Relaxed point defects in HgCd3Te4 (P-43m)

Each is one defect in a periodic cell, named by the atoms that it adds and removes. Nearby atoms may have rearranged, and its site needn't be the most stable one. Unless it was free, the lattice is the bulk crystal's, which may come from another functional.

One interstitial Cd atom (Cd37Hg12Te48, charge +2), relaxed in r2SCAN+rVV10:
97
Lattice="6.5193 13.0386 6.5193 6.5193 6.5193 -13.0386 -6.5193 13.0386 -6.5193" pbc="T T T"
Te 1.578 21.142 -17.97
Cd 0.013 16.272 -16.27
Cd 3.24 19.471 -16.284
Te 4.871 14.67 -14.671
Te 1.607 17.92 -14.637
Te 4.919 21.158 -14.627
Te 4.915 27.734 -14.632
Cd 3.226 9.797 -12.999
Hg 0.001 13.052 -13.036
Hg 6.499 13.07 -13.02
Cd 3.245 16.279 -13.045
Hg -0.021 19.555 -12.999
Hg 6.548 26.11 -12.989
Cd 3.256 22.822 -12.943
Te 4.882 11.416 -11.404
Te 1.631 14.675 -11.394
Te 8.15 14.69 -11.398
Te -1.651 17.912 -11.4
Te 4.858 17.907 -11.394
Te 1.619 21.178 -11.377
Te 8.165 21.26 -11.381
Te 4.901 24.461 -11.393
Te 8.179 27.711 -11.361
Cd 3.222 6.538 -9.76
Cd -0.021 9.787 -9.764
Cd 6.432 9.77 -9.764
Cd 3.232 13.02 -9.786
Cd -3.253 13.061 -9.794
Cd -0.034 16.285 -9.792
Cd 6.554 16.339 -9.765
Cd 3.256 19.558 -9.761
Cd 9.772 19.59 -9.774
Cd 0.001 22.821 -9.759
Cd 9.785 26.038 -9.757
Cd 6.477 22.828 -9.735
Cd 3.263 26.029 -9.731
Te 4.861 14.7 -8.203
Te 1.648 17.871 -8.168
Te 11.38 21.255 -8.159
Te 4.873 8.13 -8.13
Te 1.625 11.403 -8.149
Te 8.116 11.448 -8.107
Te -1.622 14.653 -8.144
Te 8.162 17.955 -8.137
Te 4.862 21.187 -8.135
Te 1.622 24.422 -8.122
Te 8.141 24.439 -8.138
Te 4.874 27.706 -8.147
Hg 12.782 19.31 -6.767
Hg 0.276 19.838 -6.782
Cd -3.262 16.307 -6.608
Hg -0.001 6.53 -6.515
Cd -3.248 9.754 -6.486
Cd 3.232 9.767 -6.536
Hg 0.015 13.029 -6.507
Cd 3.284 16.296 -6.486
Cd 9.776 16.322 -6.519
Hg 6.523 19.591 -6.509
Cd 3.278 22.836 -6.483
Hg 6.293 13.292 -6.291
Te 1.635 8.152 -4.877
Te -1.625 11.402 -4.883
Te 4.867 11.371 -4.881
Te 1.645 14.666 -4.884
Te 4.912 17.919 -4.887
Te -1.584 17.982 -4.929
Te 8.14 21.204 -4.863
Te 4.898 24.462 -4.875
Te 8.204 14.681 -4.846
Te 11.387 17.907 -4.825
Te 1.671 21.206 -4.823
Cd 0.021 3.272 -3.278
Cd 3.239 6.49 -3.27
Cd -0.021 9.753 -3.264
Cd 3.28 13.053 -3.26
Cd -3.262 16.303 -3.299
Cd -0.017 22.838 -3.257
Cd 0.087 16.319 -3.248
Cd 6.531 16.303 -3.246
Cd 3.3 19.516 -3.239
Te 1.655 11.376 -1.67
Te 1.603 4.907 -1.621
Te 4.829 8.174 -1.65
Te 4.896 14.669 -1.638
Te 1.638 17.949 -1.6
Te 8.144 17.929 -1.62
Te 4.88 21.193 -1.626
Te 1.68 24.42 -1.643
Cd 3.267 9.813 0.047
Hg 6.531 13.056 0.005
Cd 3.294 16.313 -0.019
Cd 9.769 16.297 -0.009
Hg 0.246 12.827 0.227
Te 8.158 14.678 1.637
Te 4.893 17.927 1.636
Te 4.89 11.439 1.652
Cd 3.281 6.619 3.283

One Cd vacancy (Cd35Hg12Te48, charge -2), relaxed in r2SCAN+rVV10:
95
Lattice="6.5193 13.0386 6.5193 6.5193 6.5193 -13.0386 -6.5193 13.0386 -6.5193" pbc="T T T"
Te 1.471 21.404 -17.719
Cd -0.001 16.349 -16.312
Te 1.623 17.97 -14.684
Te 4.843 21.197 -14.685
Te 4.854 27.695 -14.686
Hg -0.145 19.696 -13.174
Hg 0.013 13.059 -13.053
Cd 3.234 16.322 -13.079
Cd 3.156 22.916 -13.132
Cd 3.361 9.896 -12.964
Hg 6.506 26.086 -13.043
Hg 6.348 12.914 -12.928
Te 8.136 14.622 -11.411
Te 1.656 14.665 -11.403
Te -1.613 17.947 -11.434
Te 4.886 17.913 -11.413
Te 1.625 21.189 -11.445
Te 4.867 24.427 -11.431
Te 5.072 11.191 -11.193
Cd 3.353 12.952 -9.895
Cd 0.041 9.776 -9.792
Cd -0.009 16.297 -9.796
Cd 6.519 16.261 -9.788
Cd 3.237 19.566 -9.812
Cd 6.518 22.822 -9.79
Cd 3.254 26.083 -9.803
Cd 3.366 6.604 -9.685
Cd 9.677 12.951 -9.677
Cd 9.802 19.581 -9.747
Te 5.057 8.373 -8.372
Te 7.968 11.182 -8.381
Te 1.673 11.399 -8.168
Te 4.89 14.63 -8.165
Te -1.649 14.679 -8.15
Te 1.63 17.923 -8.157
Te 8.15 17.914 -8.165
Te 4.884 21.181 -8.165
Te 1.627 24.437 -8.17
Te 8.169 24.433 -8.151
Te 4.885 27.718 -8.176
Te 11.419 21.196 -8.118
Hg 6.661 12.906 -6.665
Cd 3.353 9.681 -6.608
Hg 0.021 13.014 -6.56
Cd 3.278 16.269 -6.554
Cd 3.267 3.275 -6.523
Hg 0.024 6.523 -6.524
Cd -3.251 9.787 -6.535
Cd -3.353 16.192 -6.452
Cd 9.803 16.325 -6.493
Hg -0.045 19.521 -6.504
Hg 6.566 19.591 -6.504
Cd 3.256 22.813 -6.529
Hg -6.343 13.174 -6.409
Te 1.659 8.161 -4.901
Te -1.64 11.417 -4.89
Te 4.896 11.405 -4.931
Te 8.141 14.649 -4.93
Te 1.631 14.671 -4.891
Te -1.682 17.914 -4.884
Te 4.89 17.921 -4.909
Te 11.423 17.976 -4.905
Te 1.625 21.186 -4.893
Te 8.208 21.201 -4.889
Te 4.896 24.438 -4.899
Cd -3.341 13.119 -3.375
Cd -3.257 6.526 -3.264
Cd 3.239 6.484 -3.253
Cd -0.004 9.771 -3.271
Cd 6.506 9.768 -3.298
Cd 3.272 13.009 -3.292
Cd -0.035 16.29 -3.276
Cd 6.542 16.292 -3.286
Cd 3.263 19.546 -3.272
Cd -0.013 22.813 -3.251
Cd 3.265 26.067 -3.263
Cd 0.003 3.263 -3.228
Te 4.886 14.672 -1.653
Te 8.173 17.936 -1.662
Te 4.892 21.191 -1.653
Te 1.622 4.889 -1.6
Te -1.624 8.14 -1.624
Te 4.878 8.151 -1.644
Te 1.634 11.401 -1.636
Te 1.622 17.917 -1.645
Te 1.618 24.454 -1.629
Cd 3.227 9.743 0.021
Hg 6.519 13.036 -0.001
Hg -0.034 13.061 -0.033
Cd 3.259 16.297 -0.01
Te 4.874 11.401 1.627
Te 1.637 14.662 1.628
Te 8.156 14.677 1.63
Te 4.893 17.921 1.624
Te 1.633 21.2 1.627

One Hg vacancy (Cd36Hg11Te48, charge -2), relaxed in r2SCAN+rVV10:
95
Lattice="6.5193 13.0386 6.5193 6.5193 6.5193 -13.0386 -6.5193 13.0386 -6.5193" pbc="T T T"
Te 1.635 17.921 -14.741
Cd 3.238 16.309 -13.077
Hg -0.008 19.552 -13.127
Cd 3.267 22.823 -13.057
Te 4.88 11.349 -11.414
Te 1.632 14.669 -11.41
Te -1.632 17.925 -11.436
Te 4.888 17.918 -11.42
Te 1.629 21.183 -11.434
Te 4.898 24.452 -11.434
Cd 6.635 9.676 -9.897
Cd 6.405 29.43 -9.887
Cd 3.269 13.003 -9.801
Cd -0.031 16.281 -9.774
Cd 6.552 16.317 -9.769
Cd 3.261 19.562 -9.791
Cd 0.008 22.815 -9.793
Cd 6.522 22.825 -9.797
Cd 3.261 26.068 -9.79
Te 4.882 8.16 -8.219
Te 1.608 11.406 -8.155
Te 8.144 11.375 -8.19
Te -1.703 14.675 -8.171
Te 4.885 14.669 -8.167
Te 1.624 17.926 -8.158
Te 8.215 17.925 -8.16
Te 4.899 21.182 -8.158
Te 8.168 24.418 -8.153
Te 1.623 24.45 -8.152
Te 4.896 27.722 -8.192
Cd 9.882 22.717 -6.651
Cd 3.269 9.762 -6.554
Hg -0.091 13.036 -6.537
Hg 6.557 13.045 -6.538
Cd 3.257 16.294 -6.515
Hg -0.013 19.562 -6.494
Hg 6.609 19.57 -6.525
Cd 3.262 22.807 -6.53
Hg 6.51 26.069 -6.542
Cd -3.375 16.194 -6.409
Cd 9.89 16.398 -6.412
Te -5.103 14.468 -5.106
Te 11.603 18.117 -5.085
Te 1.631 8.152 -4.893
Te -1.698 11.402 -4.893
Te 4.889 11.409 -4.905
Te 1.61 14.662 -4.9
Te 8.183 14.69 -4.905
Te -1.664 17.894 -4.902
Te 4.901 17.934 -4.908
Te 1.626 21.204 -4.87
Te 8.213 21.201 -4.886
Te 4.865 24.446 -4.884
Cd -3.375 13.16 -3.38
Cd 9.882 19.44 -3.366
Cd 3.239 6.486 -3.257
Cd -0.037 9.79 -3.285
Cd 3.252 13.042 -3.267
Cd -0.012 16.303 -3.259
Cd 6.523 16.293 -3.27
Cd 3.261 19.547 -3.269
Cd 6.521 22.792 -3.291
Cd -3.239 19.561 -3.246
Cd 0.12 22.919 -3.169
Cd 3.156 25.948 -3.176
Te -1.663 14.656 -1.671
Te 8.17 17.934 -1.667
Te -1.639 21.246 -1.656
Te 1.627 4.831 -1.645
Te -1.641 8.132 -1.645
Te 4.877 8.15 -1.645
Te 1.623 11.399 -1.64
Te 4.888 14.667 -1.636
Te 1.615 17.932 -1.632
Te 4.863 21.2 -1.637
Te 1.439 24.635 -1.442
Cd 3.161 22.907 -0.127
Hg -0.007 6.455 -0.009
Cd 3.274 9.797 0.022
Hg -0.002 13.074 -0.007
Cd 3.25 16.306 -0.006
Cd 9.761 16.276 -0.015
Hg 6.507 19.548 -0.019
Hg -0.002 19.648 -0.013
Hg 6.524 13.053 0.066
Te 1.63 8.135 1.622
Te 4.894 17.899 1.642
Te 1.638 21.238 1.628
Te 4.889 11.407 1.676
Te 1.659 14.663 1.651
Te 8.164 14.678 1.674
Cd 3.231 19.555 3.224
Cd 6.401 16.194 3.349
Cd 3.374 13.158 3.358
Te 5.098 14.471 5.087
